Relaxed point defects in Ti3Sn7O20 (Cmmm)

Each is one defect in a periodic cell, named by the atoms that it adds and removes. Nearby atoms may have rearranged, and its site needn't be the most stable one. Unless it was free, the lattice is the bulk crystal's, which may come from another functional.

O in place of one Ti atom (O81Sn28Ti11, charge -3, atomic moments summing to 0.9 μB), loosely relaxed in r2SCAN:
120
Lattice="6.6573 -6.6625 0 -6.6573 -6.6625 0 0 0 -15.678" pbc="T T T"
Ti -3.331 -9.985 -15.663
O -0.009 -8.574 -15.655
O -3.279 -8.043 -15.663
Ti 3.285 -10.023 -15.649
O 3.109 -8.057 -15.622
Ti -0.068 -6.655 -15.633
O 0.075 -2.068 -15.641
O -2.072 -3.33 -14.155
Sn -0.004 -10.056 -14.149
O -2.069 -10.011 -14.149
O 2.059 -10.041 -14.117
Sn -3.383 -6.666 -14.102
O -1.32 -6.656 -14.136
Sn 3.305 -6.673 -14.087
O 1.25 -6.627 -14.133
O 2.069 -3.376 -14.146
Sn -0.006 -3.319 -14.129
O 5.237 -6.695 -14.039
O -5.303 -6.649 -14.024
Sn 6.623 -6.674 -12.67
O -0.002 -8.731 -12.509
Sn -0.017 -6.673 -12.526
O -0.015 -4.611 -12.486
Sn -3.318 -3.341 -12.529
Sn 3.332 -3.342 -12.534
O -0.021 -11.252 -12.445
O -3.266 -7.96 -12.438
O 3.245 -7.961 -12.418
O -3.25 -5.383 -12.426
O 3.262 -5.383 -12.421
O 0.002 -2.093 -12.446
O -1.971 -10.004 -10.972
Ti 0.007 -10.007 -11.011
O 1.98 -10.014 -10.968
O -5.299 -6.666 -11.007
Ti -3.35 -6.671 -11.001
O -1.343 -6.675 -10.959
O 1.345 -6.665 -10.97
Ti 3.347 -6.67 -10.988
O 5.305 -6.673 -10.987
O -1.969 -3.318 -10.966
Ti 0.009 -3.321 -10.998
O 1.982 -3.325 -10.967
O 0.011 -11.265 -9.464
O 0.012 -8.718 -9.457
Sn -6.633 -6.66 -9.476
O -3.315 -5.386 -9.455
O 0.015 -2.057 -9.461
Sn -3.314 -9.995 -9.433
O -3.316 -7.942 -9.448
O 3.33 -7.943 -9.443
Sn 0.014 -6.662 -9.434
O 3.334 -5.387 -9.447
O 0.011 -4.606 -9.45
Sn -3.318 -3.334 -9.432
O 5.386 -6.657 -7.851
O -2.015 -10.007 -7.831
Sn 0.022 -9.984 -7.842
O 2.056 -9.988 -7.823
O -5.348 -6.658 -7.85
Sn -3.305 -6.658 -7.841
O -1.265 -6.657 -7.825
O 1.324 -6.656 -7.83
Sn 3.356 -6.663 -7.833
O -2.015 -3.313 -7.832
Sn 0.023 -3.328 -7.836
O 2.057 -3.33 -7.821
Sn 0.009 -13.313 -6.255
O 0.019 -11.254 -6.21
Sn -3.299 -9.988 -6.228
O 0.019 -8.707 -6.212
O -3.277 -7.938 -6.22
O 3.366 -7.925 -6.19
Sn 0.046 -6.653 -6.235
O -3.28 -5.376 -6.223
O 3.36 -5.388 -6.194
O 0.02 -4.596 -6.204
Sn -3.3 -3.323 -6.23
O 0.012 -2.049 -6.207
O -5.239 -6.65 -4.779
O -1.957 -10.021 -4.682
Ti 0.027 -9.977 -4.676
O 2.009 -9.966 -4.692
Ti -3.272 -6.658 -4.692
O 1.373 -6.652 -4.674
O -1.312 -6.642 -4.708
Ti 3.377 -6.641 -4.665
O 5.361 -6.64 -4.656
O -1.956 -3.311 -4.683
Ti 0.018 -3.317 -4.671
O 1.999 -3.338 -4.691
O -3.256 -7.95 -3.257
O 0.08 -11.218 -3.242
O -0.003 -8.701 -3.178
O 3.323 -7.927 -3.178
Sn -6.465 -6.633 -3.152
O -3.271 -5.382 -3.237
O 3.284 -5.404 -3.175
O -0.003 -4.577 -3.17
O 0.027 -2.046 -3.238
Sn -3.313 -10.001 -3.12
Sn -0.016 -6.638 -3.123
Sn -3.299 -3.333 -3.117
O 5.396 -6.173 -1.729
O -5.277 -6.733 -1.639
Sn -3.346 -6.681 -1.556
O -2.056 -9.978 -1.521
Sn 0.012 -9.99 -1.527
O 2.075 -9.975 -1.538
O -1.309 -6.663 -1.523
O 1.209 -6.654 -1.515
Sn 3.205 -6.701 -1.508
O -2.058 -3.344 -1.494
Sn 0.008 -3.269 -1.522
O 2.072 -3.349 -1.523
O 5.229 -7.501 -1.297
O 0.026 -11.25 -0.026
O -3.301 -5.312 0
O 3.292 -5.333 -0.013
O -0.018 -4.734 -0.001

O in place of one Sn atom (O81Sn27Ti12, charge -2), loosely relaxed in r2SCAN:
120
Lattice="6.6573 -6.6625 0 -6.6573 -6.6625 0 0 0 -15.678" pbc="T T T"
O -0.382 -11.332 -15.667
Ti -0.008 -6.738 -15.666
O -3.34 -5.315 -15.67
Ti 3.185 -9.99 -15.587
Ti -0.036 -0.134 -15.632
O -0.617 -10.64 -14.432
O -1.999 -10.077 -14.348
O 2.117 -10.003 -14.188
O -5.398 -6.658 -14.194
O 5.369 -6.731 -14.162
O -1.285 -6.613 -14.17
O 1.274 -6.614 -14.164
O 2.12 -3.316 -14.168
Sn -3.327 -6.658 -14.12
Sn 3.304 -6.672 -14.121
Sn 0.005 -3.394 -14.098
O -2.018 -3.323 -14.141
Sn -0.001 -6.717 -12.55
Sn -3.338 -3.341 -12.556
Sn -3.262 -10.014 -12.547
O -3.276 -7.966 -12.528
O 3.319 -7.931 -12.486
O -3.351 -5.413 -12.475
O 3.384 -5.389 -12.509
O 0.034 -4.637 -12.466
O 0.044 -2.079 -12.507
Sn 0.009 -0.022 -12.527
O -0.005 -8.683 -12.363
O 0.067 -11.403 -12.221
Ti 0.04 -9.995 -11.141
O -1.982 -10.003 -10.987
O 2.039 -9.971 -10.973
O -5.266 -6.785 -10.963
O 5.299 -6.76 -10.964
Ti -3.319 -6.677 -10.978
Ti 3.334 -6.691 -10.977
O -1.359 -6.62 -10.971
O 1.381 -6.625 -10.977
O -1.949 -3.336 -10.994
Ti 0.023 -3.343 -10.973
O 2 -3.338 -10.998
O -3.336 -5.398 -9.468
O 3.356 -5.391 -9.464
O 0.018 -4.617 -9.467
O 0.014 -2.063 -9.461
Sn 0.014 -13.303 -9.437
O 0.023 -11.286 -9.421
Sn -3.299 -10 -9.445
O 0.015 -8.711 -9.435
O -3.292 -7.945 -9.45
O 3.33 -7.936 -9.45
Sn 0.012 -6.694 -9.441
Sn -3.31 -3.336 -9.44
Sn 0.018 -9.994 -7.867
O -2.029 -9.993 -7.822
O 2.062 -9.991 -7.819
O -5.352 -6.685 -7.815
Sn -3.321 -6.662 -7.837
Sn 3.339 -6.651 -7.836
O 5.369 -6.682 -7.82
O -1.29 -6.632 -7.824
O 1.306 -6.633 -7.822
O -2.02 -3.338 -7.827
Sn 0.013 -3.336 -7.843
O 2.044 -3.336 -7.842
Sn 0.001 -13.313 -6.227
O 0.004 -11.257 -6.191
Sn -3.324 -9.983 -6.249
Sn 3.334 -9.983 -6.225
O 0.01 -8.716 -6.199
O -3.333 -7.925 -6.193
O 3.331 -7.925 -6.194
Sn 0.003 -6.653 -6.235
O -3.332 -5.382 -6.193
O 3.337 -5.381 -6.193
O -0.002 -4.591 -6.193
O 0 -2.05 -6.204
O -1.979 -9.971 -4.698
Ti 0.005 -9.979 -4.698
O 1.975 -9.989 -4.673
O -1.361 -6.655 -4.689
Ti 3.324 -6.651 -4.692
O 5.306 -6.661 -4.673
O -5.317 -6.646 -4.669
Ti -3.332 -6.646 -4.692
O 1.35 -6.646 -4.686
O -1.985 -3.307 -4.672
Ti -0.01 -3.299 -4.697
O 1.976 -3.314 -4.706
O -0.036 -11.24 -3.153
Sn -3.337 -9.971 -3.16
O -0.012 -8.698 -3.21
O -3.362 -7.916 -3.18
O 3.301 -7.927 -3.195
O -3.359 -5.375 -3.203
O 3.35 -5.367 -3.203
O -0.008 -4.59 -3.235
O 0.016 -2.039 -3.178
Sn -0.007 -13.297 -3.103
Sn 3.312 -9.983 -3.096
Sn -0.012 -6.644 -3.122
Sn 3.307 -6.655 -1.572
Sn -3.339 -6.627 -1.556
O 1.281 -6.558 -1.557
Sn -0.066 -3.372 -1.577
O 2.013 -3.329 -1.558
O 2.004 -10.032 -1.497
O -2.096 -9.945 -1.543
Sn -0.038 -9.927 -1.532
O 5.367 -6.696 -1.5
O -5.413 -6.571 -1.46
O -1.304 -6.554 -1.545
O -2.074 -3.313 -1.525
O 0.001 -8.485 -0.18
Ti 3.23 -3.338 -0.086
O -3.359 -8.014 -0.016
O 3.301 -7.994 -0.016
O 3.313 -5.304 -0.019
O 0.044 -4.649 -0.009
O 0.025 -2.002 0

O in place of one Sn atom (O81Sn27Ti12, charge -4), loosely relaxed in r2SCAN:
120
Lattice="6.6573 -6.6625 0 -6.6573 -6.6625 0 0 0 -15.678" pbc="T T T"
Ti 0.022 -6.752 -15.658
Ti -6.616 -6.637 -15.674
Ti -3.212 -9.983 -15.601
Ti 3.206 -9.998 -15.605
O -1.665 -10.541 -14.718
O 2.116 -9.999 -14.212
O -5.353 -6.717 -14.151
O 5.391 -6.721 -14.175
Sn -3.309 -6.663 -14.121
O -1.274 -6.597 -14.147
O 1.296 -6.625 -14.148
Sn 3.345 -6.646 -14.142
Sn 0.009 -3.365 -14.137
O 2.08 -3.394 -14.138
O -2.019 -3.336 -14.129
O -2.077 -9.404 -13.923
Sn 0.009 -13.311 -12.557
Sn 3.288 -9.985 -12.573
O 3.312 -7.914 -12.488
Sn 0.012 -6.678 -12.547
O -3.337 -5.383 -12.482
O 3.383 -5.372 -12.494
O 0.023 -4.606 -12.459
Sn 3.268 -3.318 -12.465
O 0.038 -2.065 -12.478
O -3.394 -7.898 -12.438
O -0.019 -11.347 -12.327
O 0.051 -8.633 -12.306
Ti -0.003 -9.994 -11.165
O -2.017 -9.969 -10.954
O 2.012 -10.004 -10.982
O -5.297 -6.698 -10.956
Ti 3.335 -6.659 -10.996
O 5.292 -6.738 -10.975
Ti -3.335 -6.644 -10.985
O -1.366 -6.606 -10.973
O 1.381 -6.578 -10.962
O -1.98 -3.313 -10.994
Ti -0.035 -3.321 -10.988
O 1.954 -3.336 -10.915
O 3.314 -7.93 -9.462
O 3.367 -5.384 -9.451
O -0.024 -4.609 -9.455
O -0.009 -2.047 -9.453
Sn -0.005 -13.293 -9.439
O -0.01 -11.274 -9.424
Sn -3.302 -9.985 -9.406
Sn 3.316 -9.985 -9.444
O 0.01 -8.703 -9.426
O -3.316 -7.926 -9.442
Sn -0.002 -6.685 -9.443
O -3.334 -5.372 -9.443
Sn 0.011 -9.987 -7.856
O -2.034 -9.984 -7.798
O 2.051 -9.989 -7.819
O -5.359 -6.679 -7.825
Sn -3.326 -6.651 -7.834
Sn 3.332 -6.662 -7.839
O 5.362 -6.688 -7.82
O -1.293 -6.648 -7.821
O 1.302 -6.633 -7.83
O -2.037 -3.319 -7.833
Sn 0.001 -3.332 -7.841
O 2.04 -3.336 -7.82
O 0.012 -11.268 -6.203
Sn -3.32 -9.995 -6.216
O 0.015 -8.723 -6.198
O -3.326 -7.934 -6.203
O 3.326 -7.937 -6.207
Sn -6.65 -6.661 -6.231
Sn 0.008 -6.669 -6.234
O -3.327 -5.387 -6.203
O 3.337 -5.392 -6.204
O 0.005 -4.608 -6.211
Sn -3.33 -3.331 -6.225
O 0.011 -2.061 -6.206
O -1.973 -10.003 -4.682
Ti 0.012 -10.004 -4.655
O 1.993 -9.999 -4.67
O -5.3 -6.672 -4.69
Ti -3.327 -6.673 -4.683
O -1.345 -6.658 -4.694
O 1.357 -6.662 -4.691
Ti 3.331 -6.664 -4.686
O 5.312 -6.675 -4.691
O -1.971 -3.338 -4.697
Ti 0.004 -3.337 -4.678
O 1.989 -3.338 -4.686
O 0.013 -11.273 -3.196
O 0.006 -8.735 -3.191
O -3.289 -7.94 -3.231
O 3.318 -7.946 -3.224
O -3.344 -5.391 -3.211
O 3.354 -5.404 -3.218
O 0.018 -4.612 -3.223
O 0.006 -2.076 -3.227
Sn -0.001 -6.676 -3.119
Sn -3.289 -3.337 -3.102
Sn 3.33 -3.342 -3.111
Sn 0.003 -0.008 -3.114
O -2.032 -9.996 -1.564
O -5.336 -6.842 -1.587
Sn -3.317 -6.666 -1.572
Sn 3.33 -6.69 -1.571
O -1.289 -6.596 -1.551
O 1.296 -6.616 -1.564
Sn 0.002 -9.997 -1.467
O 2.062 -9.973 -1.532
O 5.365 -6.771 -1.55
O -2.016 -3.336 -1.536
Sn 0.028 -3.346 -1.547
O 2.085 -3.341 -1.52
O 0.152 -11.572 -0.273
O 0.011 -8.508 -0.148
O -3.301 -7.997 -0.024
O 3.316 -8.016 -0.005
O 3.272 -5.351 -0.049
O -3.349 -5.327 -0.016
O 0.02 -4.693 -0.015
O 0.049 -2.018 0.001

O in place of one Sn atom (O81Sn27Ti12, charge -1, atomic moments summing to 0.9 μB), loosely relaxed in r2SCAN:
120
Lattice="6.6573 -6.6625 0 -6.6573 -6.6625 0 0 0 -15.678" pbc="T T T"
Ti -0.002 -6.739 -15.673
O -3.339 -5.323 -15.664
O 0.039 -2.016 -15.676
O -0.334 -11.251 -15.56
Ti 3.184 -9.993 -15.588
Ti -0.022 -0.174 -15.629
O -0.573 -10.51 -14.39
O -1.943 -10.085 -14.307
O 2.111 -10.003 -14.187
O -5.395 -6.672 -14.192
O 5.37 -6.721 -14.169
O -1.278 -6.629 -14.17
O 1.275 -6.622 -14.164
O 2.148 -3.327 -14.173
Sn -3.321 -6.667 -14.116
Sn 3.303 -6.679 -14.118
Sn 0.005 -3.409 -14.092
O -2.016 -3.324 -14.147
Sn 0.001 -6.707 -12.552
Sn -3.336 -3.342 -12.562
O -3.288 -7.971 -12.521
O 3.322 -7.933 -12.483
O -3.34 -5.415 -12.48
O 3.379 -5.386 -12.513
O 0.037 -4.639 -12.462
Sn 3.345 -3.35 -12.508
O 0.052 -2.096 -12.51
Sn 0.002 -0.054 -12.535
O -0.011 -8.688 -12.356
O 0.007 -11.395 -12.321
Ti 0.026 -9.985 -11.141
O -1.988 -10.005 -10.987
O 2.018 -10.003 -10.99
O 5.302 -6.752 -10.971
O -5.284 -6.739 -10.978
Ti -3.315 -6.666 -10.973
Ti 3.334 -6.688 -10.972
O -1.358 -6.632 -10.978
O 1.375 -6.634 -10.983
O -1.961 -3.336 -10.994
Ti 0.001 -3.349 -10.95
O 1.981 -3.343 -10.971
O 0.014 -8.722 -9.455
O -3.308 -7.944 -9.459
O 3.322 -7.939 -9.458
O -3.333 -5.4 -9.469
O 3.355 -5.394 -9.466
O 0.004 -4.622 -9.465
O 0.008 -2.061 -9.463
Sn 0.01 -13.305 -9.433
O 0.01 -11.284 -9.447
Sn -3.302 -10.001 -9.436
Sn 0.011 -6.699 -9.443
Sn -3.328 -3.338 -9.445
Sn 0.014 -10 -7.878
O -2.031 -9.989 -7.823
O 2.055 -9.995 -7.823
O -5.354 -6.679 -7.818
Sn -3.323 -6.668 -7.834
Sn 3.337 -6.656 -7.835
O 5.367 -6.681 -7.82
O -1.291 -6.645 -7.829
O 1.304 -6.639 -7.827
O -2.029 -3.335 -7.835
Sn 0.004 -3.336 -7.84
O 2.036 -3.338 -7.842
Sn 0.002 -13.314 -6.225
O 0.006 -11.258 -6.202
Sn -3.331 -9.985 -6.249
Sn 3.335 -9.986 -6.227
O 0.013 -8.716 -6.211
O -3.337 -7.928 -6.191
O 3.333 -7.928 -6.193
Sn 0.002 -6.651 -6.235
O -3.331 -5.384 -6.194
O 3.338 -5.383 -6.195
O -0.005 -4.59 -6.193
O -0.002 -2.049 -6.204
O -1.972 -9.975 -4.709
Ti 0.009 -9.978 -4.725
O 1.975 -9.99 -4.675
O -1.36 -6.653 -4.69
Ti 3.328 -6.653 -4.695
O 5.31 -6.655 -4.667
O -5.315 -6.644 -4.665
Ti -3.329 -6.644 -4.693
O 1.355 -6.644 -4.691
O -1.984 -3.308 -4.671
Ti -0.011 -3.293 -4.702
O 1.976 -3.313 -4.7
Sn -3.32 -9.974 -3.172
O -0.012 -8.686 -3.229
O -3.354 -7.922 -3.171
O 3.311 -7.926 -3.188
O -3.356 -5.378 -3.197
O 3.351 -5.367 -3.196
O -0.005 -4.589 -3.234
O 0.008 -2.035 -3.165
Sn -0.001 -13.291 -3.098
O -0.032 -11.233 -3.148
Sn 3.31 -9.984 -3.099
Sn -0.002 -6.636 -3.131
Sn -0.033 -9.898 -1.566
Sn 3.316 -6.653 -1.568
Sn -3.328 -6.63 -1.552
O 1.287 -6.563 -1.552
Sn -0.085 -3.383 -1.584
O 2.01 -3.326 -1.565
O -2.086 -9.965 -1.536
O 1.999 -10.037 -1.494
O 5.383 -6.652 -1.471
O -1.292 -6.556 -1.543
O -2.085 -3.314 -1.518
O -5.408 -6.576 -1.444
O -0.001 -8.497 -0.175
Ti 3.199 -3.346 -0.127
O -3.333 -8.034 -0.009
O 3.303 -7.992 -0.016
O 3.324 -5.292 -0.008
O 0.056 -4.65 -0.009

O in place of one Sn atom (O81Sn27Ti12, charge -3, atomic moments summing to 0.9 μB), loosely relaxed in r2SCAN:
120
Lattice="6.6573 -6.6625 0 -6.6573 -6.6625 0 0 0 -15.678" pbc="T T T"
Ti 0.027 -13.29 -15.669
Ti 0.012 -6.776 -15.659
Ti 3.211 -9.998 -15.6
O -1.652 -10.684 -14.679
O 2.119 -9.994 -14.217
O -5.362 -6.713 -14.157
O 5.382 -6.709 -14.18
O -1.283 -6.635 -14.151
Sn -3.322 -6.652 -14.121
Sn 3.328 -6.674 -14.123
O 1.287 -6.645 -14.149
Sn 0.01 -3.354 -14.133
O 2.115 -3.355 -14.147
O -2.023 -3.333 -14.128
O -2.022 -9.573 -13.999
Sn 0.005 -13.314 -12.553
Sn 3.285 -9.991 -12.568
O -3.349 -7.928 -12.471
O 3.317 -7.92 -12.474
Sn 0.005 -6.676 -12.543
O -3.339 -5.394 -12.479
O 3.367 -5.366 -12.502
O 0.03 -4.605 -12.469
O 0.035 -2.064 -12.483
Sn 3.241 -3.321 -12.44
O -0.02 -11.342 -12.344
O 0.016 -8.642 -12.325
Ti -0.004 -9.997 -11.177
O -2.028 -9.981 -10.968
O 2.006 -9.998 -10.987
O -5.29 -6.708 -10.966
Ti -3.331 -6.651 -10.977
Ti 3.334 -6.661 -10.979
O 5.291 -6.726 -10.976
O -1.368 -6.601 -10.971
O 1.379 -6.589 -10.966
O -1.983 -3.323 -10.993
Ti -0.047 -3.323 -10.975
O 1.94 -3.331 -10.899
O 3.319 -7.93 -9.458
O -3.338 -5.38 -9.451
O -0.022 -4.609 -9.453
O -0.019 -2.046 -9.452
Sn -0.001 -13.291 -9.443
O -0.005 -11.276 -9.429
Sn -3.3 -9.987 -9.404
Sn 3.309 -9.988 -9.447
O 0.003 -8.701 -9.432
O -3.311 -7.929 -9.443
Sn 0.002 -6.687 -9.444
O 3.358 -5.383 -9.447
Sn 0.013 -9.987 -7.869
O -2.032 -9.987 -7.799
O 2.052 -9.986 -7.819
O -5.356 -6.681 -7.825
Sn -3.322 -6.651 -7.832
Sn 3.337 -6.658 -7.833
O 5.367 -6.681 -7.819
O -1.29 -6.64 -7.82
O 1.304 -6.634 -7.827
O -2.038 -3.324 -7.838
Sn 0.001 -3.329 -7.837
O 2.04 -3.33 -7.819
O 0.015 -11.262 -6.206
Sn -3.321 -9.989 -6.22
O 0.014 -8.721 -6.202
O -3.321 -7.931 -6.201
O 3.333 -7.932 -6.201
Sn -6.646 -6.656 -6.23
Sn 0.011 -6.663 -6.232
O -3.325 -5.384 -6.2
O 3.338 -5.386 -6.198
O 0.007 -4.602 -6.203
Sn -3.322 -3.327 -6.228
O 0.008 -2.057 -6.201
O -1.967 -9.996 -4.689
Ti 0.019 -9.997 -4.677
O 1.998 -9.992 -4.674
O -5.296 -6.67 -4.688
Ti -3.321 -6.665 -4.687
O -1.34 -6.655 -4.687
O 1.363 -6.658 -4.689
Ti 3.336 -6.659 -4.686
O 5.317 -6.668 -4.685
O -1.965 -3.332 -4.694
Ti 0.005 -3.328 -4.676
O 1.99 -3.33 -4.685
O 0.012 -11.268 -3.201
O 0.007 -8.728 -3.199
O -3.298 -7.939 -3.213
O 3.325 -7.938 -3.218
O -3.338 -5.387 -3.214
O 3.349 -5.391 -3.202
O 0.031 -4.605 -3.211
O 0.02 -2.072 -3.205
Sn -3.316 -9.997 -3.134
Sn -6.646 -6.668 -3.114
Sn 0.012 -6.668 -3.118
Sn -3.288 -3.331 -3.106
O -2.036 -9.994 -1.552
O -5.34 -6.767 -1.562
Sn -3.31 -6.651 -1.571
Sn 3.337 -6.687 -1.566
O -1.283 -6.593 -1.552
Sn 0.026 -9.995 -1.508
O 2.067 -9.977 -1.534
O 5.369 -6.739 -1.544
O 1.304 -6.626 -1.55
Sn -0.001 -3.354 -1.538
O -2.025 -3.335 -1.538
O 2.087 -3.328 -1.514
O 0.101 -11.515 -0.219
O -0.023 -8.533 -0.15
Ti -3.277 -9.976 -0.022
O -3.302 -8.011 -0.024
O 3.321 -8.007 -0.005
O -3.342 -5.328 -0.011
O 3.273 -5.326 -0.017
O 0.036 -4.69 0
O 0.051 -2.005 -0.002

Ti in place of one O atom (O79Sn28Ti13, charge +2), loosely relaxed in r2SCAN:
120
Lattice="6.6573 -6.6625 0 -6.6573 -6.6625 0 0 0 -15.678" pbc="T T T"
O 0.013 -11.36 -15.666
O 0.009 -8.669 -15.656
O -3.59 -8.129 -15.673
O 3.258 -7.984 -15.659
O 0.239 -1.9 -15.437
O 2.09 -10.14 -14.157
O -2.045 -10.021 -14.183
Ti -4.826 -8.108 -14.151
O -1.315 -6.569 -14.182
O 1.203 -6.61 -14.187
O 5.277 -6.613 -14.239
O -2.104 -3.433 -14.153
Sn 0.029 -10 -14.094
Sn 3.227 -6.625 -14.112
Sn -3.303 -6.038 -14.109
Sn -0.101 -3.604 -14.068
O 2.053 -3.422 -14.144
O -3.597 -8.015 -12.601
Sn -6.589 -6.606 -12.618
O 0.22 -2.16 -12.627
O -0.039 -11.223 -12.46
Sn -3.235 -10.07 -12.493
Sn 3.325 -9.893 -12.491
O 0.04 -8.727 -12.514
O 3.276 -7.898 -12.525
Sn -0.011 -6.717 -12.521
O 3.337 -5.406 -12.479
O -0.046 -4.698 -12.399
O -3.206 -5.268 -12.244
O 5.348 -6.73 -11.07
O -1.949 -9.93 -10.953
O -1.373 -6.811 -10.993
O 1.363 -6.686 -10.969
O 2.014 -3.372 -10.969
O -1.924 -3.182 -10.992
Ti 0.037 -9.988 -10.917
O 1.99 -9.955 -10.945
O -5.282 -6.65 -10.95
Ti -3.346 -6.678 -10.921
Ti 3.336 -6.678 -10.934
Ti 0.062 -3.292 -10.942
O -0.011 -11.27 -9.481
O 3.351 -7.931 -9.463
Sn 6.643 -6.67 -9.453
O -3.277 -5.393 -9.463
O 3.386 -5.389 -9.491
O -0.023 -4.609 -9.491
O 0.058 -2.068 -9.452
Sn -3.307 -9.988 -9.405
O 0.02 -8.724 -9.439
O -3.347 -7.941 -9.425
Sn -0.018 -6.667 -9.433
Sn -3.274 -3.335 -9.423
O -2.011 -9.999 -7.82
Sn 0.024 -10.007 -7.819
O 2.055 -10.013 -7.844
Sn -3.335 -6.659 -7.816
O -1.294 -6.667 -7.821
Sn 3.326 -6.653 -7.831
O 5.357 -6.675 -7.85
O -5.37 -6.634 -7.843
O 1.298 -6.637 -7.843
Sn 0.02 -3.355 -7.824
O 2.048 -3.38 -7.825
O -2.01 -3.324 -7.819
O -0.002 -11.273 -6.19
Sn -3.311 -9.997 -6.227
Sn 3.327 -9.989 -6.231
O 0.025 -8.726 -6.189
O -3.342 -7.942 -6.192
O 3.309 -7.935 -6.202
Sn 0.013 -6.671 -6.232
O -3.321 -5.385 -6.19
O 3.34 -5.392 -6.197
O -0.004 -4.614 -6.187
O 0.018 -2.066 -6.198
Sn -0.007 -0.011 -6.248
O -1.971 -9.996 -4.674
Ti 0.016 -9.994 -4.706
O 1.981 -10.012 -4.67
Ti -3.334 -6.653 -4.716
O -1.368 -6.674 -4.696
Ti 3.319 -6.666 -4.719
O 5.305 -6.676 -4.686
O -5.299 -6.645 -4.702
O 1.341 -6.644 -4.664
O 1.97 -3.363 -4.693
O -1.965 -3.318 -4.693
Ti 0.01 -3.346 -4.708
O -0.009 -11.274 -3.16
O -0.007 -8.714 -3.19
O -3.371 -7.962 -3.186
O 3.294 -7.952 -3.207
Sn -6.638 -6.657 -3.161
O -3.319 -5.393 -3.178
O 3.333 -5.397 -3.179
O -0.055 -4.599 -3.162
Sn 3.319 -3.35 -3.152
O 0.045 -2.041 -3.176
Sn -0.059 -6.656 -3.136
Sn -3.282 -3.341 -3.14
Sn 0.036 -9.976 -1.586
Sn -3.419 -6.711 -1.582
Sn 3.211 -6.697 -1.609
Sn 0.05 -3.289 -1.563
O -2.026 -9.986 -1.502
O 2.069 -9.929 -1.525
O -1.35 -6.781 -1.485
O -5.461 -6.658 -1.468
O 1.192 -6.672 -1.502
O 5.297 -6.718 -1.547
O 2.072 -3.399 -1.517
O -1.994 -3.12 -1.488
O -3.211 -5.17 -0.266
Ti -3.22 -10.097 -0.063
Ti 3.326 -9.905 -0.076
Ti 6.359 -6.578 -0.072
O -0.049 -4.68 -0.07
Ti -0.096 -6.718 -0.021
O 3.297 -5.336 -0.046

Ti in place of one O atom (O79Sn28Ti13, charge +4), loosely relaxed in r2SCAN:
120
Lattice="6.6573 -6.6625 0 -6.6573 -6.6625 0 0 0 -15.678" pbc="T T T"
O -0.019 -11.327 -15.676
O -0.002 -8.661 -15.671
O -3.644 -7.92 -15.469
O 0.214 -1.92 -15.485
O -2.08 -9.984 -14.2
O 2.043 -10.009 -14.171
O 1.267 -6.624 -14.19
O 5.356 -6.625 -14.231
O -2.149 -3.417 -14.154
Ti 1.63 -1.681 -14.244
Sn 0.002 -9.975 -14.095
Sn 3.298 -6.674 -14.095
O -1.194 -6.561 -14.136
Sn -3.141 -6.319 -14.053
O 2.008 -3.51 -14.148
Sn -0.214 -3.744 -14.041
O -3.616 -7.967 -12.784
O 0.218 -2.162 -12.735
Sn -6.533 -6.585 -12.622
O -0.036 -11.222 -12.484
Sn -3.229 -10.065 -12.493
Sn 3.274 -9.924 -12.504
O 0.018 -8.737 -12.499
O 3.297 -7.918 -12.503
Sn 0.096 -6.745 -12.488
O 3.363 -5.407 -12.492
O -3.336 -5.316 -12.369
O -0.001 -4.722 -12.349
O 5.383 -6.736 -11.09
O -1.957 -9.903 -10.963
O -1.379 -6.764 -11.022
O -5.268 -6.683 -10.96
O 2.02 -3.297 -10.998
O -1.932 -3.243 -11.027
Ti 0.028 -9.994 -10.907
O 1.985 -9.975 -10.938
O 1.398 -6.698 -10.933
Ti 3.395 -6.67 -10.935
Ti 0.044 -3.31 -10.912
Ti -3.336 -6.637 -10.846
O -0.017 -11.273 -9.487
O 0.006 -8.723 -9.454
O 3.396 -7.921 -9.467
Sn 6.647 -6.67 -9.452
O -3.283 -5.377 -9.474
O 3.399 -5.377 -9.506
O 0 -4.598 -9.503
O 0.033 -2.068 -9.458
Sn -3.311 -9.98 -9.407
O -3.332 -7.924 -9.43
Sn -0.018 -6.669 -9.432
Sn -3.272 -3.304 -9.424
O 2.054 -10.002 -7.854
O 5.361 -6.662 -7.854
O 1.3 -6.634 -7.851
O -2.014 -9.985 -7.825
Sn 0.021 -9.999 -7.822
Sn -3.332 -6.655 -7.789
O -5.361 -6.636 -7.85
O -1.298 -6.64 -7.829
Sn 3.329 -6.639 -7.834
O 2.046 -3.356 -7.831
O -2.01 -3.342 -7.825
Sn 0.02 -3.343 -7.813
Sn 6.648 -6.659 -6.253
O -0.002 -11.263 -6.193
Sn -3.31 -9.988 -6.227
Sn 3.32 -9.979 -6.232
O 0.018 -8.716 -6.195
O -3.335 -7.935 -6.178
O 3.312 -7.924 -6.207
Sn 0.019 -6.664 -6.234
O -3.331 -5.376 -6.178
O 3.332 -5.38 -6.199
O 0.007 -4.608 -6.186
O 0.01 -2.055 -6.194
O -1.976 -9.982 -4.665
Ti 0.012 -9.988 -4.72
O 1.977 -10.002 -4.667
Ti -3.334 -6.653 -4.71
O -1.373 -6.661 -4.699
Ti 3.313 -6.65 -4.734
O 5.299 -6.661 -4.691
O -5.297 -6.65 -4.707
O 1.342 -6.643 -4.66
O -1.962 -3.324 -4.695
Ti 0.003 -3.333 -4.722
O 1.967 -3.334 -4.69
O -0.017 -11.268 -3.166
O -0.011 -8.693 -3.184
O 3.312 -7.959 -3.211
Sn -6.638 -6.656 -3.18
O -3.323 -5.377 -3.159
O 3.314 -5.374 -3.164
O -0.025 -4.602 -3.155
Sn 3.301 -3.32 -3.152
O 0.02 -2.042 -3.16
O -3.369 -7.936 -3.142
Sn -0.072 -6.647 -3.14
Sn -3.282 -3.337 -3.144
Sn 0.032 -9.965 -1.609
Sn 3.235 -6.712 -1.634
O 5.302 -6.702 -1.561
Sn -3.419 -6.648 -1.567
Sn 0.027 -3.306 -1.574
O -2.036 -9.952 -1.49
O 2.066 -9.973 -1.515
O 1.218 -6.673 -1.508
O -5.465 -6.644 -1.475
O -1.351 -6.737 -1.438
O 2.082 -3.305 -1.446
O -2.027 -3.242 -1.448
Ti 0.004 -6.745 -0.052
Ti 6.386 -6.518 -0.123
O -0.019 -4.697 -0.078
Ti 3.456 -3.531 -0.085
Ti 3.265 -9.912 -0.047
O 3.294 -7.99 -0.001
O 3.356 -5.359 -0.041
O -3.38 -5.27 -0.045
